Relaxed structures: I41/a ZrGeO4(112) on Fm-3m PbTe(110)

2 cells of ZrGeO4(112) on 3 of PbTe(110), with [11-1] along [001]; the film is strained by +3.3% and +0.2% in the plane and −1.6% along its normal. The learned potential PET-MAD placed the film on the substrate, for up to three pairs of terminations. DFT then relaxed up to 6 Å on each side of the interface, with the rest of the substrate held and the rest of the film rigid, and the same atoms of each slab alone.

The interface (28 Ge, 112 O, 30 Pb, 30 Te and 28 Zr atoms), relaxed in r2SCAN+rVV10:
228
Lattice="0 6.5078 0 -13.8051 0 0 0 0 56" pbc="T T F"
Te -11.507 6.439 7.014
Te -6.905 6.439 7.014
Te -2.303 6.439 7.014
Pb -11.506 3.416 7.191
Pb -6.904 3.416 7.191
Pb -2.302 3.416 7.191
Pb -9.204 6.506 9.121
Pb -4.602 6.506 9.121
Pb 0 6.506 9.121
Te -9.206 3.228 9.244
Te -4.604 3.228 9.244
Te -0.003 3.228 9.244
Te -11.504 0 11.655
Te -6.902 0 11.655
Te -2.301 0 11.655
Pb -11.504 3.254 11.655
Pb -6.902 3.254 11.655
Pb -2.301 3.254 11.655
Pb -9.203 0 13.956
Pb -4.602 0 13.956
Pb 0 0 13.956
Te -9.203 3.254 13.956
Te -4.602 3.254 13.956
Te 0 3.254 13.956
Te -11.504 0 16.257
Te -6.902 0 16.257
Te -2.301 0 16.257
Pb -11.504 3.254 16.257
Pb -6.902 3.254 16.257
Pb -2.301 3.254 16.257
Pb -9.203 0 18.558
Pb -4.602 0 18.558
Pb 0 0 18.558
Te -9.203 3.254 18.558
Te -4.602 3.254 18.558
Te 0 3.254 18.558
Te -11.504 0 20.859
Te -6.902 0 20.859
Te -2.301 0 20.859
Pb -11.504 3.254 20.859
Pb -6.902 3.254 20.859
Pb -2.301 3.254 20.859
Pb -9.203 0 23.16
Pb -4.602 0 23.16
Pb 0 0 23.16
Te -9.203 3.254 23.16
Te -4.602 3.254 23.16
Te 0 3.254 23.16
Te -11.442 0.062 25.357
Pb -2.129 3.389 25.404
Te -2.303 0.126 25.477
Te -6.883 6.329 25.541
Pb -7.054 3.1 25.557
Pb -11.533 3.383 25.6
Pb -13.774 0.495 27.548
Te -0.075 3.555 27.634
Pb -4.581 6.176 27.625
Te -9.252 3.169 27.787
Pb -9.185 0.155 27.851
Te -4.837 2.606 28.162
O -7.659 0.681 29.723
O -0.795 0.702 29.771
O -10.343 0.723 30.095
O -5.257 5.162 30.078
O -3.443 0.678 30.223
O -12.179 5.127 30.177
O -2.186 4.617 30.509
O -9.086 4.715 30.585
Ge -5.412 2.22 30.687
Zr -8.823 2.167 30.798
Ge -3.691 5.546 30.82
Ge -10.619 5.638 30.81
Zr -0.27 5.599 30.847
Zr -2.02 2.102 30.868
O -6.937 3.171 30.918
O -0.061 3.16 30.911
Zr -7.156 5.617 30.886
Ge -12.439 2.396 31.498
O -3.951 2.872 31.542
O -10.774 2.895 31.569
O -5.825 0.769 31.696
O -12.688 0.699 31.794
O -8.561 0.475 32.06
O -1.623 0.452 32.088
O -10.909 5.428 32.598
O -4.019 5.416 32.579
O -1.791 3.03 32.935
O -13.745 5.2 32.942
O -8.627 3.062 32.951
O -6.821 5.2 32.952
O -12.592 2.78 33.348
O -5.621 2.684 33.56
Zr -5.409 0.343 33.701
Ge -7.108 3.619 33.688
Zr -3.751 3.615 33.661
Zr -10.498 3.662 33.681
Ge -0.343 3.675 33.698
Zr -12.293 0.224 33.79
Ge -1.975 0.344 33.803
Ge -8.89 0.367 33.774
O -10.414 1.28 33.923
O -3.485 1.252 33.928
O -7.351 0.905 34.47
O -0.419 0.909 34.472
O -2.236 5.245 34.51
O -9.196 5.279 34.519
O -11.986 4.957 34.857
O -5.069 5.023 34.853
O -7.466 3.487 35.425
O -0.564 3.487 35.425
O -12.112 1.09 35.828
O -5.21 1.09 35.828
O -10.258 3.237 35.761
O -3.356 3.237 35.761
O -9.071 0.747 36.354
O -2.168 0.747 36.354
Ge -10.578 1.664 36.524
Zr -7.151 1.672 36.538
Ge -3.676 1.664 36.524
Zr -0.249 1.672 36.538
Ge -12.319 4.893 36.587
Zr -8.846 4.885 36.574
Ge -5.417 4.893 36.587
Zr -1.943 4.885 36.574
O -6.924 5.808 36.76
O -0.021 5.808 36.76
O -10.786 5.465 37.284
O -3.883 5.465 37.284
O -12.642 3.32 37.351
O -5.739 3.32 37.351
O -8.531 3.068 37.685
O -1.629 3.068 37.685
O -10.918 1.544 38.263
O -4.015 1.544 38.263
O -13.71 1.294 38.6
O -6.807 1.294 38.6
O -8.661 5.655 38.666
O -1.758 5.655 38.666
O -12.522 5.311 39.192
O -5.62 5.311 39.192
Zr -12.297 2.942 39.413
Ge -8.868 2.95 39.426
Zr -5.394 2.942 39.413
Ge -1.965 2.95 39.426
Zr -10.603 6.237 39.377
Ge -7.127 6.229 39.362
Zr -3.7 6.237 39.377
Ge -0.225 6.229 39.362
O -10.375 3.864 39.599
O -3.473 3.864 39.599
O -7.335 3.522 40.123
O -0.432 3.522 40.123
O -9.19 1.377 40.19
O -2.288 1.377 40.19
O -11.982 1.125 40.524
O -5.08 1.125 40.524
O -7.466 6.108 41.102
O -0.564 6.108 41.102
O -10.258 5.859 41.438
O -3.356 5.859 41.438
O -12.112 3.712 41.505
O -5.21 3.712 41.505
O -9.071 3.368 42.031
O -2.168 3.368 42.031
Ge -10.578 4.286 42.201
Zr -7.151 4.294 42.215
Ge -3.676 4.286 42.201
Zr -0.249 4.294 42.215
Ge -12.319 1.007 42.265
Zr -8.846 0.999 42.251
Ge -5.417 1.007 42.265
Zr -1.943 0.999 42.251
O -6.924 1.921 42.437
O -0.021 1.921 42.437
O -10.786 1.579 42.961
O -3.883 1.579 42.961
O -12.642 5.942 43.028
O -5.739 5.942 43.028
O -8.531 5.69 43.362
O -1.629 5.69 43.362
O -10.915 4.182 43.937
O -4.012 4.182 43.937
O -8.651 1.77 44.313
O -1.748 1.77 44.313
O -13.689 3.913 44.267
O -6.787 3.913 44.267
O -12.508 1.372 44.865
O -5.605 1.372 44.865
Ge -7.095 2.317 44.968
Ge -0.192 2.317 44.968
Zr -10.59 2.379 45.015
Zr -3.687 2.379 45.015
Zr -12.335 5.511 45.13
Ge -8.916 5.544 45.092
Zr -5.432 5.511 45.13
Ge -2.014 5.544 45.092
O -10.413 6.465 45.296
O -3.511 6.465 45.296
O -9.165 3.989 45.871
O -2.262 3.989 45.871
O -7.425 6.113 45.884
O -0.523 6.113 45.884
O -11.973 3.694 46.234
O -5.071 3.694 46.234
O -7.387 2.222 46.699
O -0.484 2.222 46.699
O -10.065 1.957 46.961
O -3.163 1.957 46.961
O -12.166 6.148 47.21
O -5.264 6.148 47.21
Ge -10.765 0.555 47.743
Ge -3.863 0.555 47.743
Zr -7.265 0.539 47.866
Zr -0.363 0.539 47.866
Ge -12.198 3.497 48.032
Zr -8.786 3.487 47.967
Ge -5.296 3.497 48.032
Zr -1.883 3.487 47.967
O -9.261 6.13 48.021
O -2.359 6.13 48.021
O -13.748 4.348 48.393
O -6.846 4.348 48.393
O -12.213 1.687 48.492
O -5.31 1.687 48.492
O -10.654 3.928 48.727
O -3.752 3.928 48.727
O -8.183 1.884 49.001
O -1.281 1.884 49.001

The strained slab of I41/a ZrGeO4(112) alone (28 Ge, 112 O and 28 Zr atoms), relaxed in r2SCAN+rVV10:
168
Lattice="0 6.5078 0 -13.8051 0 0 0 0 33.6" pbc="T T F"
O -7.65 0.653 7.197
O -0.958 0.882 7.189
O -12.231 5.21 7.547
O -5.3 5.153 7.479
O -10.327 0.75 7.629
O -3.825 0.969 7.662
O -2.253 4.853 7.815
O -9.096 4.639 7.851
O -6.747 2.985 8.136
Ge -10.612 5.599 8.129
Zr -8.787 1.947 8.224
Zr -7.178 5.558 8.229
Ge -3.802 5.674 8.172
Zr -0.31 5.791 8.178
Zr -1.957 2.197 8.312
O -0.083 3.264 8.252
Ge -5.275 2.052 8.388
Ge -12.468 2.49 8.886
O -10.798 2.945 8.967
O -3.903 2.994 8.995
O -12.776 0.792 9.184
O -5.889 0.658 9.252
O -8.543 0.362 9.514
O -1.713 0.512 9.481
O -10.919 5.43 9.956
O -3.989 5.475 9.976
O -8.602 3.01 10.315
O -1.759 3.092 10.344
O -6.803 5.124 10.348
O -13.77 5.274 10.314
O -12.611 2.841 10.74
O -5.605 2.66 10.942
Zr -10.498 3.674 11.045
Ge -7.106 3.573 11.095
Zr -3.73 3.652 11.068
Ge -0.328 3.765 11.12
Zr -12.302 0.239 11.161
Ge -8.902 0.349 11.214
Zr -5.407 0.277 11.18
Ge -1.988 0.363 11.212
O -10.418 1.276 11.313
O -3.489 1.275 11.355
O -7.358 0.884 11.9
O -0.426 0.916 11.873
O -9.217 5.256 11.93
O -2.236 5.256 11.919
O -12.013 4.966 12.253
O -5.061 4.991 12.272
O -7.472 3.481 12.834
O -0.57 3.481 12.834
O -12.118 1.085 13.237
O -5.215 1.085 13.237
O -10.264 3.231 13.171
O -3.362 3.231 13.171
O -9.076 0.741 13.763
O -2.174 0.741 13.763
Ge -10.584 1.659 13.933
Zr -7.157 1.667 13.948
Ge -3.682 1.659 13.933
Zr -0.255 1.667 13.948
Ge -12.325 4.887 13.997
Zr -8.851 4.88 13.984
Ge -5.423 4.887 13.997
Zr -1.949 4.88 13.984
O -6.93 5.802 14.169
O -0.027 5.802 14.169
O -10.791 5.459 14.694
O -3.889 5.459 14.694
O -12.647 3.314 14.761
O -5.745 3.314 14.761
O -8.537 3.063 15.095
O -1.634 3.063 15.095
O -10.923 1.538 15.673
O -4.021 1.538 15.673
O -13.715 1.288 16.009
O -6.813 1.288 16.009
O -8.666 5.649 16.076
O -1.764 5.649 16.076
O -12.528 5.306 16.602
O -5.625 5.306 16.602
Zr -12.303 2.937 16.822
Ge -8.874 2.944 16.836
Zr -5.4 2.937 16.822
Ge -1.971 2.944 16.836
Zr -10.608 6.231 16.786
Ge -7.133 6.223 16.772
Zr -3.706 6.231 16.786
Ge -0.23 6.223 16.772
O -10.381 3.859 17.008
O -3.478 3.859 17.008
O -7.34 3.516 17.532
O -0.438 3.516 17.532
O -9.196 1.371 17.599
O -2.294 1.371 17.599
O -11.988 1.119 17.933
O -5.086 1.119 17.933
O -7.472 6.102 18.511
O -0.57 6.102 18.511
O -10.264 5.853 18.848
O -3.362 5.853 18.848
O -12.118 3.706 18.915
O -5.215 3.706 18.915
O -9.076 3.362 19.44
O -2.174 3.362 19.44
Ge -10.584 4.28 19.61
Zr -7.157 4.288 19.625
Ge -3.682 4.28 19.61
Zr -0.255 4.288 19.625
Ge -12.325 1.001 19.674
Zr -8.851 0.993 19.661
Ge -5.423 1.001 19.674
Zr -1.949 0.993 19.661
O -6.93 1.915 19.847
O -0.027 1.915 19.847
O -10.791 1.573 20.371
O -3.889 1.573 20.371
O -12.647 5.936 20.438
O -5.745 5.936 20.438
O -8.537 5.684 20.772
O -1.634 5.684 20.772
O -10.921 4.176 21.346
O -4.018 4.176 21.346
O -8.656 1.764 21.723
O -1.754 1.764 21.723
O -13.695 3.908 21.676
O -6.792 3.908 21.676
O -12.513 1.366 22.275
O -5.611 1.366 22.275
Ge -7.1 2.311 22.378
Ge -0.198 2.311 22.378
Zr -10.595 2.373 22.424
Zr -3.693 2.373 22.424
Zr -12.341 5.505 22.54
Ge -8.922 5.539 22.502
Zr -5.438 5.505 22.54
Ge -2.019 5.539 22.502
O -10.419 6.459 22.706
O -3.516 6.459 22.706
O -9.171 3.983 23.28
O -2.268 3.983 23.28
O -7.431 6.107 23.294
O -0.528 6.107 23.294
O -11.979 3.689 23.644
O -5.077 3.689 23.644
O -7.392 2.216 24.108
O -0.49 2.216 24.108
O -10.071 1.951 24.37
O -3.168 1.951 24.37
O -12.172 6.142 24.62
O -5.27 6.142 24.62
Ge -10.771 0.549 25.152
Ge -3.869 0.549 25.152
Zr -7.271 0.533 25.276
Zr -0.369 0.533 25.276
Ge -12.204 3.491 25.441
Zr -8.791 3.481 25.377
Ge -5.301 3.491 25.441
Zr -1.889 3.481 25.377
O -9.267 6.124 25.431
O -2.364 6.124 25.431
O -13.754 4.343 25.803
O -6.851 4.343 25.803
O -12.218 1.682 25.901
O -5.316 1.682 25.901
O -10.66 3.922 26.137
O -3.757 3.922 26.137
O -8.189 1.878 26.411
O -1.286 1.878 26.411
